Relaxed structures: amorphous Ga41Sn26Zn20Al13 oxide

A learned potential made each cell by melting and quenching, and DFT then relaxed it at 0 K.

A cell of the glass, with its volume free (Al5Ga17O61Sn10Zn8), relaxed in r2SCAN+rVV10:
101
Lattice="10.5849 0 0 0 10.5849 0 0 0 10.5849" pbc="T T T"
O 8.625 6.357 0.023
O 7.02 0.633 0.392
O 4.316 0.046 0.688
Zn 1.711 5.034 0.715
O 1.668 0.309 0.85
Sn 3.699 7.459 0.921
O 0.152 8.42 0.96
Zn 6.243 9.403 1.087
Ga 10.467 10.272 1.138
Ga 1.344 2.238 1.329
O 5.915 2.957 1.429
Sn 7.786 2.204 1.455
Ga 5.77 5.013 1.604
Ga 8.362 6.765 1.803
O 10.209 1.523 1.866
O 0.673 3.965 1.919
O 7.736 8.462 1.912
O 5.242 6.815 2.026
O 3.04 2.156 2.127
O 2.216 6.406 2.177
O 2.749 8.793 2.181
O 4.145 4.536 2.518
O 7.442 5.217 2.455
Sn 3.504 0.092 2.553
Al 4.605 2.847 2.761
O 9.967 6.483 2.758
Sn 0.875 7.983 2.799
O 5.225 9.441 2.893
O 9.932 9.772 3.089
Al 10.509 4.837 3.224
O 8.073 1.58 3.296
Ga 9.929 0.994 3.616
O 4.787 1.287 3.632
Ga 5.401 7.786 3.63
O 1.89 0.218 3.731
Ga 3.092 5.466 3.75
Zn 8.07 9.194 3.681
O 6.021 3.372 3.978
Ga 7.508 4.431 4.236
O 9.317 4.152 4.31
O 1.274 5.167 4.334
O 7.014 7.707 4.501
O 4.042 6.924 4.609
Sn 6.476 1.562 4.699
O 0.997 8.053 4.784
O 0.103 1.694 5.099
O 7.407 10.464 5.072
O 3.555 4.427 5.333
Sn 1.73 0.514 5.639
O 6.745 5.352 5.646
Zn 2.829 7.991 5.689
O 7.697 2.702 6.006
Ga 0.567 5.528 5.973
O 3.287 9.834 6.055
O 9.686 6.504 6.152
Sn 7.753 6.912 6.22
Zn 9.601 2.777 6.284
Zn 4.857 5.516 6.333
O 8.73 8.657 6.281
O 5.415 1.52 6.447
Al 10.523 8.162 6.472
O 0.366 9.955 6.496
Ga 2.508 3.673 6.597
Al 7.573 9.881 6.708
O 2.574 1.881 6.845
O 1.536 6.918 6.894
O 0.607 3.98 6.969
Ga 4.589 0.009 7.088
O 5.974 9.274 7.199
Ga 6.464 2.861 7.373
O 4.158 7.046 7.658
O 5.594 4.386 7.807
O 8.328 0.048 8.04
O 7.051 6.966 8.136
O 9.806 1.999 8.238
O 2.952 4.568 8.16
O 8.661 4.609 8.306
O 10.417 8.354 8.362
Sn 10.375 10.379 8.404
Ga 5.513 8.003 8.524
Sn 2.416 6.504 8.666
O 1.692 0.23 8.759
O 4.318 0.089 8.874
Zn 2.471 2.016 8.912
O 6.698 1.963 8.932
Sn 10.256 3.796 9.149
Ga 4.521 4.355 9.348
Al 8.302 1.289 9.387
Ga 7.504 5.578 9.351
O 0.704 5.702 9.622
O 4.078 2.637 9.817
O 2.584 8.198 9.915
Zn 10.149 7.379 9.975
Ga 5.313 1.26 10.092
O 1.261 3.022 10.128
Ga 2.833 10.099 10.058
O 9.532 0.133 10.202
O 5.999 5.1 10.329
O 5.319 8.202 10.328
O 3.403 5.705 10.377
O 8.734 2.84 10.454

A cell of the glass, with its volume free (Al5Ga15O58Sn10Zn8), relaxed in r2SCAN+rVV10:
96
Lattice="10.4264 0 0 0 10.4264 0 0 0 10.4264" pbc="T T T"
Zn 1.484 3.398 0.006
O 3.073 4.856 0.073
Al 3.945 7.903 0.09
O 3.432 9.571 0.28
Ga 10.044 1.193 0.642
Sn 1.527 6.222 0.579
O 7.808 5.811 0.734
O 0.444 7.957 0.774
O 2.9 2.134 0.939
O 10.139 2.991 0.852
Sn 6.902 10.417 0.974
O 1.02 0.064 1.212
O 5.796 3.884 1.268
O 6.913 8.449 1.425
Zn 3.881 3.754 1.649
O 3.104 7.175 1.552
O 8.704 0.605 1.754
O 1.267 4.795 2.013
Ga 2.193 1.065 2.32
Ga 6.957 4.942 2.312
O 6.023 1.058 2.363
Zn 0.352 8.604 2.584
Ga 10.33 3.616 2.719
O 8.787 4.681 2.856
O 5.783 6.303 2.993
O 4.847 8.818 3.004
O 0.547 1.825 3.082
Al 6.509 7.955 3.122
Ga 3.268 7.999 3.259
Al 9.402 0.963 3.414
O 3.406 4.248 3.481
O 0.526 6.904 3.543
O 3.488 1.271 3.602
O 1.965 9.27 3.643
Ga 1.877 5.493 3.678
Sn 5.206 0.201 3.926
O 8.086 7.28 3.878
O 6.423 4.058 4.012
O 7 9.501 4.032
O 9.829 9.795 4.029
Ga 9.409 5.984 4.121
O 8.656 2.16 4.348
O 0.428 4.505 4.419
O 3.211 6.595 4.485
Sn 4.871 5.284 4.608
Zn 3.006 2.68 4.838
Al 7.175 2.773 4.9
Ga 8.421 8.758 4.977
O 6.09 1.457 5.406
Sn 0.977 9.453 5.459
O 4.716 9.672 5.624
O 4.329 3.756 5.876
O 9.933 8.075 5.938
O 2.274 0.561 5.987
O 9.096 5.551 6.015
O 5.839 6.372 6.039
O 1.672 3.115 6.126
Ga 0.271 4.333 6.31
O 7.142 3.451 6.647
O 2.3 8.433 6.642
O 10.278 0.281 6.721
O 7.691 9.061 6.731
Zn 7.326 5.493 6.781
Ga 5.29 2.788 7.035
Sn 6.12 10.308 6.971
Ga 3.435 9.924 7.082
O 0.752 5.924 7.24
Sn 1.252 1.671 7.449
Al 9.71 6.941 7.352
O 10.032 3.041 7.564
O 3.623 5.806 7.65
Ga 2.198 6.914 7.636
Zn 5.086 7.152 7.647
O 4.653 1.164 7.67
O 7.676 0.95 7.837
Ga 8.306 2.665 7.907
O 4.877 9.034 8.042
Sn 9.041 9.86 8.116
O 8.159 6.608 8.316
O 10.334 8.344 8.508
O 2.27 0.143 8.581
O 2.335 2.858 8.74
O 5.21 3.669 8.717
Ga 3.484 4.36 8.761
O 10.213 0.551 9.376
O 2.443 7.512 9.444
O 7.918 3.276 9.578
O 7.781 9.337 9.687
O 0.397 5.162 9.805
O 5.362 7.134 9.78
Zn 3.84 0.925 9.894
Sn 1.361 9.315 9.924
O 5.865 1.164 10.125
Sn 7.323 7.376 10.084
Ga 6.196 3.007 10.167
Zn 9.108 4.616 10.347

A cell of the glass, with its volume free (Al5Ga17O63Sn11Zn8), relaxed in r2SCAN+rVV10:
104
Lattice="10.6826 0 0 0 10.6826 0 0 0 10.6826" pbc="T T T"
O 8.262 7.446 0.18
O 7.978 4.759 0.283
O 8.122 10.154 0.383
O 0.126 4.282 0.547
Sn 5.954 5 0.463
Ga 1.065 7.933 0.662
Zn 10.006 2.551 0.767
Sn 2.074 4.711 0.817
O 4.003 5.311 0.766
Sn 9.472 5.849 0.928
O 3.461 0.238 1.006
O 6.354 1.546 1.067
Zn 4.083 7.22 1.206
Sn 6.985 8.611 1.238
O 0.335 1.098 1.398
O 6.069 6.747 1.59
Sn 9.806 10.203 1.59
O 1.568 6.384 1.828
Ga 5.035 0.516 1.914
O 2.68 3.172 1.931
Zn 2.087 1.192 2.159
O 5.958 3.997 2.249
O 8.937 3.372 2.299
O 0.343 8.713 2.28
Ga 7.484 2.262 2.431
O 5.739 9.601 2.533
O 3.462 8.184 2.704
O 8.437 8.705 2.667
O 8.659 0.71 2.791
O 9.485 6.037 2.907
O 4.407 1.589 3.263
Sn 4.13 3.628 3.35
Zn 6.206 5.769 3.411
Ga 9.809 4.266 3.635
Ga 2.334 6.956 3.566
O 3.523 5.505 3.791
Sn 9.863 7.925 3.854
Al 4.705 8.698 3.863
O 2.017 0.477 4.046
O 6.903 1.771 4.098
O 0.768 4.002 4.237
O 6.052 7.515 4.234
Ga 8.289 0.375 4.619
O 9.926 9.916 4.64
O 0.895 7.345 4.664
Al 3.608 0.997 4.808
O 5.624 4.418 4.785
O 4.436 10.09 4.918
O 3.155 2.817 4.98
O 8.604 4.269 5.03
Al 0.738 0.021 5.161
O 3.593 7.767 5.194
Al 1.454 3.038 5.483
O 8.753 7.124 5.491
Sn 6.979 3.048 5.622
Zn 4.346 6.028 5.579
Ga 7.089 7.943 5.688
O 0.373 1.638 5.83
O 7.377 9.777 5.792
O 8.358 1.591 6.193
O 5.407 2.148 6.46
O 1.299 9.628 6.491
O 3.244 0.701 6.63
Sn 3.341 9.246 6.592
Sn 9.072 5.386 6.67
Zn 0.892 7.449 6.704
O 0.33 5.602 6.812
O 6.111 7.155 7.039
Zn 3.974 3.355 7.103
O 7.241 4.401 7.121
O 1.96 3.237 7.211
Ga 9.925 1.822 7.365
O 4.199 5.236 7.368
Ga 7.838 10.224 7.543
O 2.647 7.643 7.704
O 4.976 9.63 7.746
Ga 5.082 0.893 7.799
O 9.5 0.08 7.909
O 9.649 3.607 7.965
Ga 5.976 5.494 7.985
O 10.361 8.193 8.11
Ga 2.395 1.507 8.183
Zn 0.844 4.461 8.288
O 6.771 0.691 8.588
O 8.545 5.965 8.557
O 7.729 8.65 8.561
Sn 0.519 9.935 8.629
O 0.669 1.36 8.699
Ga 5.91 8.314 8.74
O 4.027 2.045 8.821
Ga 3.331 6.391 8.826
O 2.553 10.229 8.892
Ga 8.163 3.963 9.205
Al 9.113 7.562 9.23
O 6.199 4.135 9.355
O 5.177 6.65 9.391
O 2.184 5.109 9.51
O 8.613 2.311 10.074
Ga 7.384 0.979 10.29
O 10.591 6.837 10.319
Ga 3.549 9.676 10.355
O 5.437 9.134 10.453
O 2.8 7.959 10.551
O 0.194 9.49 10.564

A cell of the glass, with its volume free (Al6Ga16O61Sn10Zn8), relaxed in r2SCAN+rVV10:
101
Lattice="10.6156 0 0 0 10.6156 0 0 0 10.6156" pbc="T T T"
Ga 5.837 3.326 0.027
Ga 7.08 7.004 0.01
Zn 1.532 8.305 0.051
O 9.208 8.677 0.18
Sn 0.288 2.668 0.271
O 6.142 8.566 0.442
Zn 9.022 10.589 0.428
O 4.029 0.311 0.522
O 3.436 8.098 0.674
O 1.403 1.125 0.905
O 7.285 0.704 1.118
O 4.408 3.232 1.171
Ga 2.37 5.226 1.258
O 8.068 6.195 1.27
Al 8.347 4.433 1.367
Zn 9.715 7.207 1.448
O 1.022 6.516 1.532
O 1.429 9.209 1.728
O 9.392 2.838 1.815
O 1.537 3.602 1.842
Ga 3.342 9.555 1.806
Zn 3.153 1.932 1.873
O 6.82 3.813 2.245
O 3.889 5.591 2.292
O 9.546 10.584 2.34
Ga 0.763 0.177 2.513
Zn 7.627 1.879 2.579
Ga 5.059 4.065 2.764
O 9.516 5.02 2.945
O 2.743 0.355 3.049
Zn 1.3 7.565 3.068
O 9.042 7.772 3.251
Sn 0.067 3.448 3.418
Ga 8.462 9.524 3.355
O 6.706 9.915 3.367
O 3.899 8.713 3.522
O 4.3 2.531 3.758
Ga 3.984 6.713 3.795
O 0.609 1.536 3.886
Ga 8.812 6.177 4.183
O 0.955 9.082 4.162
O 7.156 2.053 4.433
O 1.616 4.392 4.539
Ga 5.671 9.032 4.503
O 4.675 4.946 4.625
O 5.646 7.181 4.573
O 2.365 6.846 4.655
Sn 2.65 10.018 4.849
Al 5.571 1.669 5.008
O 4.582 0.15 5.14
O 8.978 9.819 5.147
O 7.595 5.249 5.203
O 9.9 3.218 5.29
Sn 3.288 3.508 5.273
O 10.153 6.684 5.4
Al 5.984 5.772 5.598
Zn 8.035 3.274 5.73
Ga 0.147 1.563 5.822
Sn 10.54 8.731 5.856
Sn 1.242 5.81 6.027
O 4.903 2.832 6.21
O 1.073 10.514 6.176
O 6.369 9.046 6.345
O 1.872 2.418 6.375
O 3.347 9.092 6.562
O 6.353 0.965 6.793
Sn 7.983 10.229 6.883
O 9.251 1.222 7.045
O 1.235 7.62 6.98
O 2.936 4.719 7.063
Sn 4.886 10.188 7.221
O 5.745 5.681 7.312
O 9.368 8.84 7.488
O 7.463 3.235 7.675
O 0.544 4.702 7.716
Al 1.799 3.388 7.832
Ga 5.487 2.414 7.93
Al 2.377 8.514 7.943
O 3.957 1.103 8.196
Zn 7.405 5.004 8.513
Sn 4.189 5.523 8.6
Ga 8.264 1.815 8.705
O 3.494 7.383 8.674
O 7.705 10.491 8.914
O 8.033 6.754 9.026
O 5.072 9.395 9.022
O 4.767 3.715 9.071
Ga 9.38 8.006 9.106
O 1.979 9.711 9.161
O 1.724 2.414 9.29
Ga 0.661 5.501 9.44
O 0.455 7.288 9.419
Ga 2.715 0.739 9.637
O 6.268 1.793 9.585
O 9.575 1.527 9.945
O 2.457 5.167 9.975
O 5.384 6.323 10.071
Al 4.643 7.968 10.061
O 7.465 4.113 10.364
Sn 6.093 10.525 10.409
O 10.186 4.483 10.473

A cell of the glass, with its volume free (Al5Ga17O63Sn11Zn8), relaxed in r2SCAN+rVV10:
104
Lattice="10.7422 0 0 0 10.7422 0 0 0 10.7422" pbc="T T T"
O 8.856 4.711 0.07
O 4.565 4.63 0.252
O 1.795 0.357 0.364
O 10.547 2.684 0.488
Ga 5.522 3.062 0.551
O 7.395 7.142 0.64
O 6.33 0.167 0.676
O 2.6 8.185 0.661
Ga 6.756 8.985 0.693
Al 2.962 9.894 0.922
Sn 9.334 6.509 1.019
O 10.014 10.435 1.029
Sn 5.338 6.389 1.107
O 0.729 5.586 1.221
O 7.24 2.769 1.613
Sn 0.51 1.195 1.728
Sn 9.04 3.506 1.71
Ga 2.102 6.732 1.708
O 5.273 8.355 1.788
O 4.955 2.032 2.033
O 2.111 2.33 2.266
Zn 1.226 4.077 2.376
O 3.69 5.984 2.354
O 7.427 9.549 2.415
Sn 6.747 1.002 2.474
O 6.189 5.405 2.64
O 9.721 7.761 2.564
O 3.165 10.279 2.638
O 8.982 5.278 2.676
Sn 9.429 9.699 2.803
O 10.41 2.851 3.012
O 8.679 0.937 3.082
O 1.602 7.635 3.199
O 0.481 10.635 3.328
Sn 3.574 1.527 3.375
Ga 5.903 8.926 3.513
Ga 4.788 5.052 3.787
Ga 2.805 8.82 3.848
O 5.487 0.194 3.865
Zn 7.64 6.089 3.899
Zn 0.054 6.752 4.008
O 3.797 3.47 4.153
O 1.039 4.988 4.165
O 7.011 7.83 4.529
O 4.44 8.461 4.587
O 7.179 2.051 4.844
O 9.023 9.745 4.81
Ga 8.751 0.919 5.011
Zn 10.736 3.443 5.024
Ga 0.937 0.046 5.139
O 2.597 1.045 5.102
Ga 2.529 4.569 5.167
O 6.328 4.917 5.223
O 9.313 6.842 5.288
O 1.807 9.125 5.309
O 3.888 5.763 5.389
O 10.498 1.566 5.55
Al 8.336 8.31 5.596
Ga 7.554 3.615 5.747
Zn 5.735 0.904 5.816
O 9.276 4.258 6.019
O 1.732 3.534 6.395
Ga 4.909 8.5 6.395
O 6.122 9.892 6.53
Ga 2.727 2.026 6.749
Ga 5.192 5.357 6.733
O 0.279 10.149 6.816
O 8.453 0.861 6.857
Ga 9.683 5.931 6.943
O 4.548 1.956 6.96
Ga 1.428 8.701 7.103
O 0.494 7.033 7.202
O 5.64 7.038 7.236
O 8.256 8.439 7.33
O 6.958 3.386 7.44
O 3.387 8.62 7.48
Sn 10.331 1.039 7.721
O 1.619 1.376 8.124
O 8.142 5.854 8.102
Sn 7.641 10.202 8.052
O 4.528 4.32 8.152
Al 5.571 2.619 8.371
O 6.335 0.897 8.603
O 9.772 2.742 8.667
Zn 6.956 7.336 8.679
O 10.593 5.129 8.752
Sn 8.229 4.054 8.938
Ga 0.682 6.768 9.095
O 1.394 8.68 9.056
O 9.411 10.597 9.077
O 2.513 6.231 9.381
Sn 3.4 8.099 9.44
Al 3.486 4.746 9.545
O 6.707 9.158 9.551
Ga 0.395 3.64 9.668
Zn 2.587 1.614 9.85
O 6.612 3.314 9.806
O 2.203 3.549 9.842
Al 5.402 0.297 9.943
O 4.532 1.926 9.93
O 5.042 7.064 9.967
Zn 10.575 9.473 10.138
O 4.019 9.957 10.2
O 10.172 7.535 10.296

A cell of the glass, with its volume free (Al5Ga17O61Sn10Zn8), relaxed in r2SCAN+rVV10:
101
Lattice="10.6457 0 0 0 10.6457 0 0 0 10.6457" pbc="T T T"
O 3.348 9.169 0.016
O 5.847 8.334 0.115
Sn 7.849 8.503 0.059
O 2.17 5.107 0.15
O 0.975 8.226 0.337
Ga 8.72 5.205 0.359
O 4.026 3.018 0.497
Ga 0.819 3.647 0.592
Al 6.033 3.551 0.622
O 5.278 5.158 0.594
O 7.793 3.697 0.745
O 2.413 0.734 1.096
O 7.826 6.64 1.124
O 10.285 4.941 1.287
O 3.549 6.925 1.291
Ga 1.833 9.562 1.302
O 10.415 1.997 1.356
Ga 9.408 0.323 1.461
Sn 4.379 1.322 1.619
Sn 4.599 8.537 1.736
Sn 3.463 4.905 1.763
O 8.131 9.171 1.891
O 5.927 2.529 2.086
O 1.919 3.402 2.095
O 5.465 10.356 2.105
O 0.296 10.21 2.316
Zn 7.981 2.685 2.378
Sn 1.328 1.547 2.664
O 8.235 0.867 2.801
O 2.912 9.146 2.767
Ga 0.134 5.558 2.979
O 1.965 5.805 3.041
Sn 7.896 7.428 3.013
O 9.851 7.142 3.123
O 5.915 8.111 3.233
O 3.359 1.434 3.412
Ga 6.915 10.286 3.351
O 4.567 4.898 3.487
O 7.947 3.875 3.858
Zn 10.52 8.793 3.872
O 0.594 2.005 4.441
O 8.245 9.083 4.354
O 10.41 4.536 4.468
O 7.128 6.37 4.549
Sn 6.25 4.513 4.607
Ga 2.487 6.487 4.644
Zn 2.504 9.308 4.681
O 5.773 0.374 4.848
Al 4.043 1.498 5.013
Ga 5.52 7.32 5.044
O 1.121 7.626 5.07
O 3.757 7.748 5.065
O 0.661 10.065 5.08
Ga 1.132 3.557 5.405
Al 9.035 3.754 5.369
O 8.838 1.956 5.541
O 5.253 2.85 5.49
Ga 10.217 0.748 5.648
Zn 6.983 1.746 5.859
O 2.781 2.601 5.875
O 2.208 5.116 5.89
O 3.434 0.044 6.033
O 5.187 5.581 6.036
Ga 8.17 8.71 6.17
O 6.277 8.527 6.278
O 7.597 4.138 6.389
Sn 3.863 4.176 6.469
Ga 5.274 10.106 6.59
O 10.455 3.787 6.843
O 9.184 7.315 6.818
Zn 0.783 7.802 6.896
O 8.963 10.236 6.894
O 0.638 1.198 7.171
Al 2.094 0.231 7.349
O 6.312 0.82 7.477
O 1.4 9.376 7.989
Ga 10.427 2.426 8.184
O 4.533 9.38 8.177
Zn 7.597 3.671 8.267
Ga 8.38 6.608 8.296
O 3.821 4.019 8.422
Zn 0.363 5.038 8.434
Sn 7.949 0.231 8.52
O 3.073 1.008 8.634
O 8.692 2.058 8.636
O 1.12 6.741 8.557
O 6.553 6.382 8.659
O 7.232 9.012 8.751
Ga 5.52 7.979 8.885
O 4.043 6.754 9.013
O 8.955 5.003 9.097
Zn 0.142 8.686 9.276
Ga 4.244 2.4 9.355
O 0.7 3.363 9.427
O 6.028 3.417 9.4
Ga 5.111 5.237 9.365
Al 3.937 10.35 9.512
O 9.257 7.579 9.659
Sn 2.42 7.014 10.193
O 5.04 0.846 10.267
O 8.901 10.375 10.333
